Relaxed crystal structures

PbUTe2O8 (P21/c), relaxed in r2SCAN+rVV10:
{"group": "P2_1/c", "cell": {"a": 7.707, "b": 7.021, "c": 13.679, "beta": 94.07}, "sites": [["Pb", "4e", 0.0635, 0.1342, 0.3219], ["U", "4e", 0.4503, 0.6531, 0.6911], ["Te", "4e", 0.1479, 0.6854, 0.4529], ["Te", "4e", 0.3143, 0.1621, 0.574], ["O", "4e", 0.0227, 0.1754, 0.9557], ["O", "4e", 0.1112, 0.1506, 0.6407], ["O", "4e", 0.2103, 0.5497, 0.9655], ["O", "4e", 0.2302, 0.6697, 0.7383], ["O", "4e", 0.3345, 0.6103, 0.5421], ["O", "4e", 0.3286, 0.1435, 0.8513], ["O", "4e", 0.4294, 0.169, 0.1799], ["O", "4e", 0.4348, 0.5308, 0.1501]]}

PbU2O4Br4 (C2/m), relaxed in r2SCAN+rVV10:
{"group": "C2/m", "cell": {"a": 33.625, "b": 4.123, "c": 7.968, "beta": 92.67}, "sites": [["U", "4i", 0.045, 0, 0.3809], ["U", "4i", 0.0492, 0, 0.8875], ["O", "4i", 0.0225, 0, 0.1254], ["O", "4i", 0.0212, 0, 0.6323], ["O", "4i", 0.5451, 0, 0.382], ["O", "4i", 0.5492, 0, 0.8862], ["Br", "4i", 0.1128, 0, 0.1488], ["Br", "4i", 0.111, 0, 0.645], ["Pb", "4i", 0.2439, 0, 0.2541], ["Br", "4i", 0.2037, 0, 0.8937], ["Br", "4i", 0.6975, 0, 0.4497]]}

PbU2O4Cl4 (C2/m), relaxed in r2SCAN+rVV10:
{"group": "C2/m", "cell": {"a": 30.58, "b": 4.12, "c": 7.893, "beta": 92.97}, "sites": [["U", "4i", 0.0525, 0, 0.3956], ["U", "4i", 0.0525, 0, 0.8939], ["O", "4i", 0.0241, 0, 0.1293], ["O", "4i", 0.023, 0, 0.6308], ["O", "4i", 0.5526, 0, 0.3916], ["O", "4i", 0.5526, 0, 0.8907], ["Cl", "4i", 0.119, 0, 0.1547], ["Cl", "4i", 0.1164, 0, 0.6525], ["Pb", "4i", 0.2353, 0, 0.2559], ["Cl", "4i", 0.2123, 0, 0.8714], ["Cl", "4i", 0.7001, 0, 0.4778]]}

PbU2O4Cl4 (P2/m), relaxed in r2SCAN+rVV10:
{"group": "P2/m", "cell": {"a": 15.709, "b": 4.119, "c": 7.869, "beta": 93.11}, "sites": [["U", "2m", 0.1073, 0, 0.1364], ["U", "2m", 0.0977, 0, 0.641], ["O", "2m", 0.045, 0, 0.3769], ["O", "2m", 0.0477, 0, 0.8842], ["O", "2n", 0.1073, 0.5, 0.1368], ["O", "2n", 0.0983, 0.5, 0.6387], ["Cl", "2m", 0.2289, 0, 0.3986], ["Cl", "2m", 0.2311, 0, 0.9039], ["Pb", "1d", 0.5, 0, 0], ["Pb", "1h", 0.5, 0.5, 0.5], ["Cl", "2m", 0.4079, 0, 0.668], ["Cl", "2n", 0.4036, 0.5, 0.1664]]}

PbU2O4F4 (C2/m), relaxed in r2SCAN+rVV10:
{"group": "C2/m", "cell": {"a": 23.146, "b": 4.143, "c": 7.22, "beta": 97.53}, "sites": [["U", "4i", 0.0629, 0, 0.3717], ["U", "4i", 0.1088, 0, 0.8946], ["O", "4i", 0.0504, 0, 0.0821], ["O", "4i", 0.0352, 0, 0.6613], ["O", "4i", 0.5648, 0, 0.379], ["O", "4i", 0.6151, 0, 0.8874], ["F", "4i", 0.1527, 0, 0.2265], ["F", "4i", 0.1449, 0, 0.6088], ["Pb", "4i", 0.2579, 0, 0.2765], ["F", "4i", 0.2081, 0, 0.9354], ["F", "4i", 0.7249, 0, 0.3885]]}

PbU2O4Cl4 (C2/m), relaxed in r2SCAN+rVV10:
{"group": "C2/m", "cell": {"a": 29.842, "b": 4.117, "c": 7.871, "beta": 97.66}, "sites": [["U", "4i", 0.0572, 0, 0.4063], ["U", "4i", 0.0515, 0, 0.8949], ["O", "4i", 0.0244, 0, 0.1406], ["O", "4i", 0.0248, 0, 0.6331], ["O", "4i", 0.557, 0, 0.4047], ["O", "4i", 0.5515, 0, 0.8974], ["Cl", "4i", 0.1215, 0, 0.1838], ["Cl", "4i", 0.1219, 0, 0.686], ["Pb", "4i", 0.2284, 0, 0.239], ["Cl", "4i", 0.6993, 0, 0.9835], ["Cl", "4i", 0.6992, 0, 0.4653]]}

PbU2O4Cl4 (P21/m), relaxed in r2SCAN+rVV10:
{"group": "P2_1/m", "cell": {"a": 29.447, "b": 4.119, "c": 7.889, "beta": 90.05}, "sites": [["U", "2e", 0.2141, 0.25, 0.3833], ["U", "2e", 0.2139, 0.25, 0.8795], ["U", "2e", 0.1047, 0.25, 0.631], ["U", "2e", 0.1059, 0.25, 0.131], ["O", "2e", 0.1845, 0.25, 0.1224], ["O", "2e", 0.1836, 0.25, 0.6227], ["O", "2e", 0.1353, 0.25, 0.872], ["O", "2e", 0.1353, 0.25, 0.3726], ["O", "2e", 0.2139, 0.75, 0.3784], ["O", "2e", 0.2138, 0.75, 0.8762], ["O", "2e", 0.1045, 0.75, 0.6271], ["O", "2e", 0.1057, 0.75, 0.1268], ["Cl", "2e", 0.2818, 0.25, 0.1269], ["Cl", "2e", 0.2811, 0.25, 0.6261], ["Cl", "2e", 0.0377, 0.25, 0.8761], ["Cl", "2e", 0.0378, 0.25, 0.3752], ["Pb", "2e", 0.3874, 0.25, 0.1264], ["Pb", "2e", 0.437, 0.75, 0.6395], ["Cl", "2e", 0.36, 0.75, 0.8851], ["Cl", "2e", 0.3617, 0.75, 0.3671], ["Cl", "2e", 0.4621, 0.25, 0.872], ["Cl", "2e", 0.463, 0.25, 0.3799]]}
